Relaxed structures: MnSb2Te4

In MnSb2Te4, one Mn atom in 4 (site 2 of 2) was replaced by Cr, Cu or In. All runs used one cell of 28 atoms, in which the atoms and the lattice relaxed.

MnSb2Te4 (P-1), spin-polarized, not the ground state, relaxed in PBEsol:
{"group": "P-1", "cell": {"a": 4.204, "b": 7.222, "c": 14.373, "alpha": 87.75, "beta": 81.7, "gamma": 73.08}, "sites": [["Mn", "1a", 0, 0, 0], ["Mn", "1g", 0, 0.5, 0.5], ["Sb", "2i", 0.2243, 0.9297, 0.6233], ["Sb", "2i", 0.3507, 0.4352, 0.8618], ["Te", "2i", 0.0165, 0.1427, 0.8218], ["Te", "2i", 0.1678, 0.3455, 0.3179], ["Te", "2i", 0.3426, 0.2695, 0.0479], ["Te", "2i", 0.408, 0.7487, 0.437]]}

MnSb2Te4 (P-1), spin-polarized, not the ground state, relaxed in r2SCAN0 (doubtful: it relaxed to a cell whose proportions differ from the given one's by over 8%):
{"group": "P-1", "cell": {"a": 4.213, "b": 7.508, "c": 15.579, "alpha": 87.82, "beta": 82.35, "gamma": 73.73}, "sites": [["Mn", "1a", 0, 0, 0], ["Mn", "1h", 0.5, 0.5, 0.5], ["Sb", "2i", 0.1426, 0.0976, 0.6196], ["Sb", "2i", 0.238, 0.4013, 0.126], ["Te", "2i", 0.156, 0.2387, 0.4506], ["Te", "2i", 0.1587, 0.854, 0.8249], ["Te", "2i", 0.385, 0.2725, 0.9562], ["Te", "2i", 0.4913, 0.3423, 0.6783]]}

Cr substituting for Mn (site 2 of 2) in MnSb2Te4 (P-1), 1 in 4, spin-polarized, not the ground state, relaxed in PBEsol:
28
Lattice="-6.8827 2.1009 0.0061 -0.0007 8.4014 0.0114 -0.1 -2.12 -14.1905" pbc="T T T"
Te -1.941 -0.021 -13.514
Te -1.948 4.183 -13.508
Sb -3.959 2.066 -12.207
Sb -3.96 6.266 -12.201
Te -5.988 4.169 -11.65
Te -5.988 8.377 -11.646
Te -2.422 4.194 -9.668
Te -2.452 -0.001 -9.631
Sb -0.537 2.088 -8.833
Sb -0.52 6.288 -8.831
Te -5.161 2.072 -7.978
Te -5.158 6.323 -7.974
Cr -3.491 -0.01 -7.092
Mn -3.492 4.191 -7.086
Te -1.825 2.059 -6.199
Te -1.822 6.31 -6.195
Sb -6.463 2.095 -5.342
Sb -6.447 6.294 -5.34
Te -4.562 4.188 -4.505
Te -4.532 8.383 -4.542
Te -0.995 0.005 -2.527
Te -0.996 4.214 -2.523
Sb -3.023 2.116 -1.972
Sb -3.024 6.316 -1.966
Te -5.036 4.2 -0.665
Te -5.042 8.403 -0.659
Mn 0 0 0
Mn 0 4.201 0.006

Cu substituting for Mn (site 2 of 2) in MnSb2Te4 (P-1), 1 in 4, spin-polarized, not the ground state, relaxed in PBEsol:
28
Lattice="-6.8599 2.0912 0.0715 0.0099 8.3972 0.0005 0.0393 -2.1003 -14.0898" pbc="T T T"
Te -1.784 -0.006 -13.398
Te -1.783 4.194 -13.38
Sb -3.792 2.09 -12.079
Sb -3.783 6.299 -12.047
Te -5.806 4.187 -11.512
Te -5.818 8.396 -11.508
Te -2.388 4.211 -9.566
Te -2.441 -0.012 -9.447
Sb -0.474 6.305 -8.773
Sb -0.383 2.088 -8.748
Te -5.112 2.121 -7.882
Te -5.101 6.257 -7.857
Cu -3.41 -0.005 -7.009
Mn -3.405 4.194 -7.009
Te -1.709 2.131 -6.161
Te -1.699 6.267 -6.135
Sb -6.428 6.3 -5.269
Sb -6.337 2.083 -5.244
Te -4.37 8.401 -4.571
Te -4.422 4.177 -4.451
Te -0.993 -0.008 -2.51
Te -1.005 4.201 -2.505
Sb -3.028 2.089 -1.971
Sb -3.019 6.298 -1.938
Te -5.027 4.194 -0.638
Te -5.027 8.394 -0.62
Mn 0 0 0
Mn 0.005 4.199 0

Cu substituting for Mn (site 2 of 2) in MnSb2Te4 (P-1), 1 in 4, spin-polarized, not the ground state, relaxed in r2SCAN0:
28
Lattice="-7.1166 2.1352 0.0427 -0.0081 8.5104 0.0987 -0.0745 -2.2933 -15.1154" pbc="T T T"
Te -2.02 -0.164 -14.405
Te -2.033 4.085 -14.367
Sb -4.286 1.927 -13.101
Sb -4.289 6.18 -13.065
Te -6.129 4.058 -12.336
Te -6.136 8.307 -12.307
Te -2.443 4.192 -10.169
Te -2.623 -0.068 -9.942
Sb -0.784 6.324 -9.279
Sb -0.567 2.032 -9.216
Te -5.494 2.128 -8.339
Te -5.514 6.266 -8.329
Cu -3.596 -0.079 -7.536
Mn -3.6 4.176 -7.487
Te -1.685 2.086 -6.645
Te -1.705 6.224 -6.635
Sb -6.632 6.32 -5.758
Sb -6.415 2.028 -5.695
Te -4.576 8.42 -5.032
Te -4.757 4.16 -4.805
Te -1.063 0.045 -2.667
Te -1.07 4.295 -2.638
Sb -2.91 2.172 -1.909
Sb -2.913 6.426 -1.873
Te -5.166 4.268 -0.607
Te -5.179 8.516 -0.569
Mn 0 0 0
Mn -0.004 4.255 0.049

In substituting for Mn (site 2 of 2) in MnSb2Te4 (P-1), 1 in 4, spin-polarized, not the ground state, relaxed in PBEsol:
28
Lattice="-6.9328 2.1238 -0.0015 -0.0048 8.4792 -0.008 -0.1053 -2.106 -14.241" pbc="T T T"
Te -1.977 0.023 -13.569
Te -1.967 4.252 -13.559
Sb -4.007 2.139 -12.297
Sb -4.025 6.379 -12.27
Te -6.024 4.261 -11.711
Te -6.03 8.495 -11.728
Te -2.33 -0.036 -9.938
Te -2.467 4.276 -9.714
Sb -0.585 2.132 -8.899
Sb -0.541 6.354 -8.889
Te -5.303 2.236 -8.061
Te -5.297 6.259 -8.052
In -3.519 0.009 -7.121
Mn -3.522 4.248 -7.125
Te -1.746 2.238 -6.198
Te -1.74 6.261 -6.19
Sb -6.502 2.143 -5.362
Sb -6.458 6.365 -5.351
Te -4.576 4.221 -4.537
Te -4.713 8.533 -4.312
Te -1.013 0.002 -2.523
Te -1.019 4.236 -2.539
Sb -3.018 2.118 -1.98
Sb -3.036 6.358 -1.954
Te -5.076 4.245 -0.692
Te -5.066 8.474 -0.682
Mn 0 0 0
Mn -0.002 4.24 -0.004

In substituting for Mn (site 2 of 2) in MnSb2Te4 (P-1), 1 in 4, spin-polarized, not the ground state, relaxed in r2SCAN0:
28
Lattice="-7.2298 2.1371 -0.0072 -0.0185 8.4885 -0.009 -0.1177 -2.1074 -15.2755" pbc="T T T"
Te -2.094 0.026 -14.599
Te -2.099 4.262 -14.603
Sb -4.443 2.156 -13.348
Sb -4.448 6.402 -13.348
Te -6.284 4.274 -12.594
Te -6.294 8.515 -12.612
Te -2.456 -0.012 -10.477
Te -2.527 4.254 -10.368
Sb -0.801 6.368 -9.487
Sb -0.732 2.136 -9.432
Te -5.595 2.204 -8.458
Te -5.576 6.342 -8.472
In -3.674 0.015 -7.641
Mn -3.683 4.259 -7.646
Te -1.79 2.176 -6.82
Te -1.771 6.314 -6.834
Sb -6.634 6.382 -5.86
Sb -6.565 2.151 -5.804
Te -4.839 4.264 -4.924
Te -4.91 8.53 -4.815
Te -1.072 0.003 -2.68
Te -1.083 4.244 -2.698
Sb -2.918 2.117 -1.944
Sb -2.923 6.362 -1.944
Te -5.267 4.256 -0.689
Te -5.273 8.492 -0.693
Mn 0 0 0
Mn -0.009 4.244 -0.005
